Relaxed structures: Fd-3m PrMg2(110) on C2/m BiSe2(100)

2 cells of PrMg2(110) on 2 of BiSe2(100), with [001] along [010]; the film is strained by −1.2% and −4.2% in the plane and +2.2% along its normal. The learned potential PET-MAD placed the film on the substrate, for up to three pairs of terminations. DFT then relaxed up to 6 Å on each side of the interface, with the rest of the substrate held and the rest of the film rigid, and the same atoms of each slab alone.

The interface (32 Bi, 32 Mg, 16 Pr and 64 Se atoms), relaxed in r2SCAN+rVV10:
144
Lattice="8.3243 0 0 0 12.1382 0 0 0 51.2" pbc="T T F"
Se 0.021 0.497 6.595
Se 4.183 0.497 6.595
Bi 1.554 4.266 7.332
Bi 5.716 4.266 7.332
Se 2.446 6.601 7.803
Se 6.608 6.601 7.803
Bi 2.107 12.075 8.384
Bi 6.269 12.075 8.384
Se 0.016 9.944 8.554
Se 4.178 9.944 8.554
Se 3.591 4.073 9.204
Se 7.753 4.073 9.204
Se 0.013 1.92 10.194
Se 4.176 1.92 10.194
Se 0.012 8.915 10.704
Se 4.174 8.915 10.704
Bi 2.103 6.903 11.084
Bi 6.265 6.903 11.084
Se 2.044 11.706 11.784
Se 6.206 11.706 11.784
Bi 2.081 2.245 12.323
Bi 6.243 2.245 12.323
Se 0 5.174 12.474
Se 4.162 5.174 12.474
Se 2.081 8.134 13.556
Se 6.243 8.134 13.556
Bi 0 11.063 13.707
Bi 4.162 11.063 13.707
Se 0 1.593 14.278
Se 4.162 1.593 14.278
Bi 0 6.488 14.866
Bi 4.162 6.488 14.866
Se 2.081 4.425 15.206
Se 6.243 4.425 15.206
Se 2.081 11.265 15.86
Se 6.243 11.265 15.86
Se 2.081 9.092 16.826
Se 6.243 9.092 16.826
Se 2.081 3.793 17.48
Se 6.243 3.793 17.48
Bi 0 1.731 17.819
Bi 4.162 1.731 17.819
Se 0 6.626 18.408
Se 4.162 6.626 18.408
Bi 0 9.294 18.979
Bi 4.162 9.294 18.979
Se 2.081 0.084 19.13
Se 6.243 0.084 19.13
Se 0 3.045 20.211
Se 4.162 3.045 20.211
Bi 2.081 5.973 20.362
Bi 6.243 5.973 20.362
Se 2.081 8.642 20.933
Se 6.243 8.642 20.933
Bi 2.081 1.398 21.521
Bi 6.243 1.398 21.521
Se 0 11.474 21.861
Se 4.162 11.474 21.861
Se 0 6.176 22.515
Se 4.162 6.176 22.515
Se 0 4.003 23.481
Se 4.162 4.003 23.481
Se 0 10.842 24.135
Se 4.162 10.842 24.135
Bi 2.081 8.78 24.475
Bi 6.243 8.78 24.475
Se 2.081 1.536 25.063
Se 6.243 1.536 25.063
Bi 2.081 4.205 25.634
Bi 6.243 4.205 25.634
Se 0 7.133 25.785
Se 4.162 7.133 25.785
Se 2.081 10.094 26.867
Se 6.243 10.094 26.867
Bi 0 0.884 27.017
Bi 4.162 0.884 27.017
Se 4.114 3.539 27.608
Se 8.312 3.546 27.592
Bi 4.221 8.575 28.111
Bi 0.052 8.396 28.176
Se 6.269 6.44 28.438
Se 2.068 6.454 28.72
Se 6.181 0.993 29.138
Se 2.047 0.915 29.195
Se 1.201 10.965 30.023
Se 5.889 11.024 30.24
Bi 1.046 4.633 30.349
Se 6.694 5.41 30.536
Bi 4.06 0.248 31.937
Bi 7.906 0.588 31.994
Mg 2.116 10.056 32.297
Se 8.082 8.794 32.564
Se 1.954 6.155 32.676
Mg 6.113 6.953 32.698
Se 4.321 8.791 32.749
Bi 4.287 4.445 32.778
Se 7.193 3.426 32.91
Se 1.919 1.763 33.296
Mg 5.581 1.658 33.87
Mg 1.037 4.22 33.96
Pr 6.292 10.572 34.143
Pr 0.352 7.515 35.095
Mg 3.229 12.057 35.069
Mg 3.392 6.019 35.246
Mg 3.441 9.044 35.238
Pr 0.136 1.338 35.509
Mg 3.329 2.964 35.508
Pr 6.362 4.547 35.517
Mg 5.581 7.611 36.711
Mg 1.189 10.49 36.694
Mg 5.392 1.357 36.84
Mg 1.237 4.482 36.912
Pr 4.332 10.534 38.222
Pr 2.456 7.496 38.259
Mg 7.553 6.026 38.446
Mg 7.56 9.012 38.387
Pr 2.329 1.414 38.467
Mg 7.498 2.943 38.475
Pr 4.369 4.439 38.54
Mg 7.484 12.015 38.457
Mg 5.452 1.426 39.971
Mg 1.285 4.459 39.967
Mg 5.452 7.495 39.971
Mg 1.285 10.528 39.967
Mg 3.366 2.945 41.507
Mg 3.368 5.979 41.504
Mg 3.366 9.014 41.507
Mg 3.368 12.048 41.504
Pr 0.261 1.428 41.587
Pr 6.473 4.462 41.588
Pr 0.261 7.497 41.587
Pr 6.473 10.531 41.588
Mg 5.418 1.428 43.112
Mg 1.321 4.462 43.12
Mg 5.418 7.497 43.112
Mg 1.321 10.531 43.12
Pr 2.349 1.426 44.473
Pr 4.395 4.466 44.466
Pr 2.349 7.495 44.473
Pr 4.395 10.535 44.466
Mg 7.529 2.948 44.608
Mg 7.532 5.982 44.611
Mg 7.529 9.017 44.608
Mg 7.532 12.051 44.611

The strained slab of Fd-3m PrMg2(110) alone (32 Mg and 16 Pr atoms), relaxed in r2SCAN+rVV10:
48
Lattice="8.3243 0 0 0 12.1382 0 0 0 24" pbc="T T F"
Mg 5.606 1.434 6.514
Mg 1.1 4.469 6.511
Mg 5.599 7.497 6.509
Mg 1.101 10.544 6.511
Mg 3.354 2.953 8.043
Mg 3.351 5.987 8.046
Mg 3.351 9.021 8.043
Mg 3.353 12.056 8.044
Pr 0.215 1.438 8.165
Pr 6.494 4.468 8.167
Pr 0.211 7.507 8.159
Pr 6.491 10.533 8.162
Mg 1.278 10.539 9.65
Mg 5.427 1.434 9.651
Mg 1.279 4.47 9.651
Mg 5.427 7.504 9.651
Pr 2.365 1.433 11.208
Mg 7.515 2.952 11.233
Pr 4.344 4.471 11.203
Mg 7.517 5.987 11.232
Pr 2.365 7.502 11.207
Mg 7.515 9.021 11.231
Pr 4.343 10.541 11.205
Mg 7.515 12.056 11.232
Mg 5.439 1.435 12.803
Mg 1.272 4.468 12.798
Mg 5.439 7.504 12.803
Mg 1.272 10.537 12.798
Mg 3.352 2.954 14.338
Mg 3.354 5.987 14.335
Mg 3.352 9.023 14.338
Mg 3.354 12.056 14.335
Pr 0.247 1.437 14.418
Pr 6.459 4.471 14.42
Pr 0.247 7.506 14.418
Pr 6.459 10.54 14.42
Mg 5.404 1.436 15.943
Mg 5.404 7.505 15.943
Mg 1.307 4.47 15.951
Mg 1.307 10.539 15.951
Pr 2.336 1.434 17.305
Pr 4.382 4.475 17.297
Pr 2.336 7.503 17.305
Pr 4.382 10.544 17.297
Mg 7.516 2.957 17.44
Mg 7.518 5.991 17.443
Mg 7.516 9.026 17.44
Mg 7.518 12.06 17.443
